Relaxed surfaces of Zr6AlGe (Fm-3m)

Miller indices refer to the conventional cell with roughly a = 8.7 Å. A slab's termination, or an adsorbate's site, needn't be the most stable one. Unless it was free, the lattice is the bulk crystal's, which may come from another functional.

A (100) slab (3 Al, 3 Ge and 18 Zr atoms), relaxed in r2SCAN with the first 8 atoms held:
24
Lattice="6.1554 0 0 0 6.1554 0 0 0 25.8812" pbc="T T F"
Ge 0 0 11.852
Zr 3.078 0 11.852
Zr 0 3.078 11.852
Al 3.078 3.078 11.852
Zr 1.539 1.539 14.029
Zr 4.617 1.539 14.029
Zr 1.539 4.617 14.029
Zr 4.617 4.617 14.029
Zr 3.078 0 7.446
Zr 0 3.078 7.446
Al 0 0 7.595
Ge 3.078 3.078 7.635
Zr 1.538 1.538 9.661
Zr 4.617 1.538 9.661
Zr 1.538 4.617 9.661
Zr 4.617 4.617 9.661
Zr 3.078 0 16.207
Zr 0 3.078 16.207
Ge 3.078 3.078 16.231
Al 0 0 16.281
Zr 1.558 1.558 18.292
Zr 4.597 1.558 18.292
Zr 1.558 4.597 18.292
Zr 4.597 4.597 18.292

A (111) slab (3 Al, 3 Ge and 18 Zr atoms), relaxed in r2SCAN with the first 8 atoms held:
24
Lattice="6.1554 0 0 -3.0777 5.3307 0 0 0 27.5646" pbc="T T F"
Zr 0 1.777 12.526
Ge 3.078 1.777 12.526
Zr -1.539 4.442 12.526
Zr 1.539 4.442 12.526
Zr 1.539 0.888 15.039
Zr 4.617 0.888 15.039
Al 0 3.554 15.039
Zr 3.078 3.554 15.039
Ge 0 3.554 7.479
Zr 1.498 0.865 7.571
Zr 4.657 0.865 7.571
Zr 3.078 3.6 7.571
Al 0 0 9.964
Zr 3.078 0.021 10.025
Zr 1.557 2.655 10.025
Zr 4.598 2.655 10.025
Ge 0 0 17.572
Zr -1.523 2.674 17.555
Zr 1.523 2.674 17.555
Zr 0 5.313 17.555
Zr 0 1.712 19.983
Zr -1.595 4.475 19.983
Zr 1.595 4.475 19.983
Al 3.078 1.777 20.116

A (311) slab (4 Al, 4 Ge and 24 Zr atoms), relaxed in r2SCAN with the first 12 atoms held:
32
Lattice="6.1554 0 0 -3.0777 10.2075 0 0 0 25.4986" pbc="T T F"
Zr 0 0.928 11.437
Al 3.078 0.928 11.437
Zr -1.539 6.032 11.437
Zr 1.539 6.032 11.437
Ge 0 3.712 12.749
Zr 3.078 3.712 12.749
Zr -1.539 8.816 12.749
Zr 1.539 8.816 12.749
Zr 1.539 1.392 14.062
Zr 4.617 1.392 14.062
Zr 0 6.496 14.062
Al 3.078 6.496 14.062
Zr 0 3.012 7.655
Ge 3.078 2.761 7.761
Zr 3.078 5.582 8.707
Zr 1.568 0.476 8.859
Zr 4.587 0.476 8.859
Al 0 5.536 8.882
Zr 0 8.302 10.043
Ge 3.078 8.331 10.08
Zr 1.533 3.272 10.193
Zr 4.623 3.272 10.193
Zr 1.499 4.163 15.298
Zr 4.656 4.163 15.298
Zr 3.078 9.237 15.287
Ge 0 9.286 15.334
Zr -1.536 7.008 16.575
Zr 1.536 7.008 16.575
Al 0 1.837 16.713
Zr 3.078 1.758 16.707
Zr -1.507 9.767 17.747
Zr 1.507 9.767 17.747

A (211) slab (6 Al, 6 Ge and 36 Zr atoms), relaxed in r2SCAN with the first 24 atoms held:
48
Lattice="6.1554 0 0 0 15.0775 0 0 0 26.5498" pbc="T T F"
Al 0 5.026 11.054
Zr 3.078 5.026 11.054
Ge 0 12.565 11.054
Zr 3.078 12.565 11.054
Zr 1.539 2.513 11.942
Zr 4.617 2.513 11.942
Zr 1.539 10.052 11.942
Zr 4.617 10.052 11.942
Zr 0 0 12.831
Al 3.078 0 12.831
Zr 0 7.539 12.831
Ge 3.078 7.539 12.831
Zr 1.539 5.026 13.719
Zr 4.617 5.026 13.719
Zr 1.539 12.565 13.719
Zr 4.617 12.565 13.719
Ge 0 2.513 14.608
Zr 3.078 2.513 14.608
Al 0 10.052 14.608
Zr 3.078 10.052 14.608
Zr 1.539 0 15.496
Zr 4.617 0 15.496
Zr 1.539 7.539 15.496
Zr 4.617 7.539 15.496
Al 0 0.014 7.698
Zr 3.078 0.352 7.702
Zr 1.518 12.619 8.466
Zr 4.637 12.619 8.466
Zr 0 2.668 9.233
Al 3.078 10.047 9.214
Zr 0 10.194 9.346
Ge 3.078 2.51 9.414
Zr 1.55 0.047 10.214
Zr 4.605 0.047 10.214
Zr 1.592 7.535 10.245
Zr 4.564 7.535 10.245
Zr 0 5.013 16.292
Al 3.078 5.026 16.395
Zr 0 12.458 16.353
Ge 3.078 12.554 16.41
Zr 1.516 2.591 17.164
Zr 4.64 2.591 17.164
Zr 1.494 10.052 17.17
Zr 4.661 10.052 17.17
Zr 3.078 7.487 18.112
Ge 0 7.555 18.124
Zr 1.522 5.206 18.836
Zr 4.634 5.206 18.836
